Relaxed structures from a DFT study of these cases:
- solid Mg(C5Me5)2; molecular crystal, 6 formula units per primitive cell
- gaseous Mg(C5Me5)2; 6 formula units per primitive cell

They can include metastable forms, forms that only their symmetry keeps from distorting, and reference structures, such as a clean host or a free molecule. Many lattices were held, and may come from another functional.

The crystal (MgC20H30), relaxed in rev-vdW-DF2 with the lattice free:
{"group": "P2_1/c", "cell": {"a": 9.892, "b": 12.31, "c": 22.273, "beta": 92.67}, "sites": [["C", "4e", 0.0109, 0.0258, 0.3538], ["C", "4e", 0.0227, 0.5104, 0.6027], ["C", "4e", 0.0229, 0.2022, 0.0997], ["C", "4e", 0.0767, 0.0921, 0.0843], ["C", "4e", 0.086, 0.7154, 0.5861], ["C", "4e", 0.0973, 0.0247, 0.8591], ["C", "4e", 0.1035, 0.5951, 0.5783], ["C", "4e", 0.1446, 0.0811, 0.3663], ["C", "4e", 0.1448, 0.2071, 0.2717], ["C", "4e", 0.1905, 0.0705, 0.0486], ["C", "4e", 0.1986, 0.6735, 0.7493], ["C", "4e", 0.2013, 0.5088, 0.9702], ["C", "4e", 0.2039, 0.1631, 0.3301], ["C", "4e", 0.2069, 0.5448, 0.5449], ["C", "4e", 0.2325, 0.0642, 0.4185], ["C", "4e", 0.2813, 0.1523, 0.0213], ["C", "4e", 0.3194, 0.6023, 0.515], ["C", "4e", 0.3288, 0.1965, 0.3597], ["C", "4e", 0.3333, 0.6276, 0.7701], ["C", "4e", 0.3469, 0.1351, 0.4142], ["C", "4e", 0.3494, 0.112, 0.6294], ["C", "4e", 0.3602, 0.0185, 0.1854], ["C", "4e", 0.3648, 0.5576, 0.2395], ["C", "4e", 0.3799, 0.7499, 0.8657], ["C", "4e", 0.4041, 0.5412, 0.7418], ["C", "4e", 0.414, 0.6622, 0.8219], ["C", "4e", 0.4238, 0.218, 0.8386], ["C", "4e", 0.4651, 0.0977, 0.6747], ["C", "4e", 0.4674, 0.1441, 0.4575], ["C", "4e", 0.4715, 0.0229, 0.724], ["H", "4e", 0.0148, 0.5615, 0.8649], ["H", "4e", 0.015, 0.2363, 0.8985], ["H", "4e", 0.0234, 0.533, 0.1938], ["H", "4e", 0.053, 0.2264, 0.1463], ["H", "4e", 0.0611, 0.2345, 0.5699], ["H", "4e", 0.069, 0.2289, 0.7788], ["H", "4e", 0.0693, 0.5616, 0.1194], ["H", "4e", 0.0698, 0.0153, 0.8106], ["H", "4e", 0.0887, 0.7052, 0.4042], ["H", "4e", 0.0938, 0.1434, 0.2441], ["H", "4e", 0.0995, 0.7397, 0.0439], ["H", "4e", 0.1314, 0.0309, 0.5008], ["H", "4e", 0.1381, 0.6991, 0.7872], ["H", "4e", 0.1381, 0.6138, 0.7227], ["H", "4e", 0.1434, 0.1058, 0.8649], ["H", "4e", 0.152, 0.585, 0.9549], ["H", "4e", 0.1611, 0.7487, 0.6196], ["H", "4e", 0.1769, 0.5359, 0.3699], ["H", "4e", 0.2093, 0.7458, 0.7204], ["H", "4e", 0.2235, 0.2435, 0.2445], ["H", "4e", 0.2313, 0.2315, 0.0137], ["H", "4e", 0.2526, 0.0053, 0.1727], ["H", "4e", 0.2764, 0.7196, 0.3565], ["H", "4e", 0.2779, 0.1752, 0.6435], ["H", "4e", 0.2903, 0.0367, 0.6225], ["H", "4e", 0.2915, 0.6864, 0.5028], ["H", "4e", 0.2928, 0.531, 0.9975], ["H", "4e", 0.2939, 0.5735, 0.2009], ["H", "4e", 0.3038, 0.528, 0.2765], ["H", "4e", 0.3159, 0.125, 0.9773], ["H", "4e", 0.3488, 0.5607, 0.4737], ["H", "4e", 0.3731, 0.1669, 0.0504], ["H", "4e", 0.3758, 0.1071, 0.1899], ["H", "4e", 0.3842, 0.1375, 0.5853], ["H", "4e", 0.3867, 0.7214, 0.9128], ["H", "4e", 0.4007, 0.1372, 0.8573], ["H", "4e", 0.4085, 0.6363, 0.2541], ["H", "4e", 0.4116, 0.6071, 0.545], ["H", "4e", 0.4181, 0.508, 0.6467], ["H", "4e", 0.4191, 0.2088, 0.7893], ["H", "4e", 0.4359, 0.6352, 0.0651], ["H", "4e", 0.4483, 0.6794, 0.3633], ["H", "4e", 0.4651, 0.0815, 0.4927], ["H", "4e", 0.4698, 0.7358, 0.6476], ["H", "4e", 0.4721, 0.2235, 0.4803], ["Mg", "2a", 0, 0, 0], ["Mg", "4e", 0.3494, 0.016, 0.3351]]}

A free molecule (20 C, 30 H and 1 Mg atoms), relaxed in rev-vdW-DF2:
51
pbc="F F F"
H 3.045 -0.891 -2.97
H 1.52 -0.043 -3.277
H 1.506 -1.747 -2.78
H 1.551 3.091 -1.043
H 1.539 2.092 -2.511
H 3.077 2.525 -1.745
H 3.033 -3.111 -0.099
H 1.499 -3.135 -0.986
H 1.502 -3.189 0.788
H 3.083 2.416 1.882
H 1.554 3.022 1.223
H 1.549 1.935 2.627
H 3.056 -1.067 2.899
H 1.517 -1.913 2.663
H 1.531 -0.242 3.262
H -3.076 -2.499 1.783
H -1.539 -2.053 2.543
H -1.55 -3.075 1.091
H -3.084 -2.444 -1.846
H -1.556 -3.041 -1.176
H -1.549 -1.976 -2.597
H -3.045 0.934 2.956
H -1.507 1.79 2.753
H -1.519 0.093 3.276
H -3.057 1.024 -2.914
H -1.533 0.191 -3.265
H -1.517 1.871 -2.692
H -3.033 3.112 0.054
H -1.503 3.177 -0.837
H -1.498 3.15 0.938
C 2.005 -0.779 -2.615
C 2.032 2.231 -1.536
C 1.994 -2.735 -0.087
C 2.038 2.134 1.66
C 2.014 -0.935 2.556
C -2.032 -2.207 1.57
C -2.038 -2.159 -1.627
C -2.004 0.818 2.604
C -2.015 0.896 -2.57
C -1.994 2.736 0.045
C 1.952 -0.358 -1.175
C 1.964 0.992 -0.691
C 1.947 -1.235 -0.041
C 1.967 0.948 0.742
C 1.956 -0.428 1.144
C -1.964 -0.981 0.706
C -1.967 -0.959 -0.727
C -1.952 0.376 1.17
C -1.956 0.411 -1.15
C -1.947 1.236 0.023
Mg 0 0 0

A free molecule (20 C, 30 H and 1 Mg atoms), relaxed in rev-vdW-DF2:
51
pbc="F F F"
H 1.464 -2.672 -1.938
H 3.004 -1.963 -2.45
H 1.479 -1.278 -3.036
H 1.551 2.463 -2.138
H 1.518 0.987 -3.124
H 3.066 1.663 -2.591
H 3.015 -2.95 1.042
H 1.471 -3.289 0.244
H 1.495 -2.676 1.91
H 3.115 2.917 0.814
H 1.582 3.246 -0.01
H 1.587 2.763 1.698
H 3.084 0.066 3.06
H 1.538 -0.791 3.17
H 1.568 0.982 3.101
H -1.479 1.278 3.036
H -3.004 1.963 2.45
H -1.464 2.672 1.938
H -1.518 -0.987 3.124
H -1.551 -2.463 2.138
H -3.066 -1.663 2.591
H -1.495 2.676 -1.91
H -1.471 3.289 -0.244
H -3.015 2.95 -1.042
H -3.115 -2.917 -0.814
H -1.582 -3.246 0.01
H -1.587 -2.763 -1.698
H -1.538 0.791 -3.17
H -3.084 -0.066 -3.06
H -1.568 -0.982 -3.101
C 1.968 -1.717 -2.153
C 2.023 1.477 -2.277
C 1.978 -2.587 0.924
C 2.066 2.582 0.723
C 2.039 0.07 2.701
C -1.968 1.717 2.153
C -2.023 -1.477 2.277
C -1.978 2.587 -0.924
C -2.066 -2.582 -0.723
C -2.039 -0.07 -2.701
C 1.936 -0.788 -0.974
C 1.96 0.644 -1.03
C 1.94 -1.178 0.406
C 1.98 1.139 0.316
C 1.967 0.013 1.203
C -1.936 0.788 0.974
C -1.96 -0.644 1.03
C -1.94 1.178 -0.406
C -1.98 -1.139 -0.316
C -1.967 -0.013 -1.203
Mg 0 0 0

A free molecule (20 C, 30 H and 1 Mg atoms), relaxed in rev-vdW-DF2:
51
pbc="F F F"
H 1.479 3.292 -0.272
H 2.953 3.118 0.695
H 1.366 3.009 1.476
H 1.323 -0.354 3.351
H 1.297 1.398 3.076
H 2.843 0.55 3.246
H 3.216 1.484 -2.526
H 1.643 2.268 -2.293
H 1.739 0.69 -3.099
H 3.038 -2.671 1.601
H 1.445 -2.374 2.319
H 1.573 -3.175 0.74
H 3.268 -2.093 -1.966
H 1.772 -1.554 -2.747
H 1.718 -2.812 -1.498
H -1.498 -3.252 0.53
H -3.089 -2.826 1.181
H -1.626 -2.452 2.108
H -1.353 -2.89 -1.708
H -1.299 -1.632 -2.958
H -2.859 -2.248 -2.386
H -1.774 1.321 2.865
H -1.748 -0.432 3.14
H -3.284 0.394 2.826
H -2.911 1.329 -2.946
H -1.332 0.612 -3.309
H -1.427 2.19 -2.504
H -1.705 2.932 1.265
H -3.174 2.962 0.275
H -1.592 3.215 -0.483
C 1.924 2.735 0.567
C 1.827 0.468 2.819
C 2.156 1.293 -2.277
C 1.999 -2.375 1.367
C 2.202 -1.865 -1.782
C -2.045 -2.477 1.089
C -1.841 -1.967 -2.06
C -2.216 0.366 2.542
C -1.888 1.191 -2.554
C -2.119 2.633 0.29
C 1.912 1.253 0.326
C 1.869 0.236 1.336
C 2.016 0.606 -0.949
C 1.946 -1.038 0.685
C 2.037 -0.81 -0.727
C -1.966 -1.138 0.417
C -1.875 -0.909 -0.996
C -2.043 0.137 1.068
C -1.896 0.507 -1.217
C -2 1.154 0.058
Mg 0 0 0
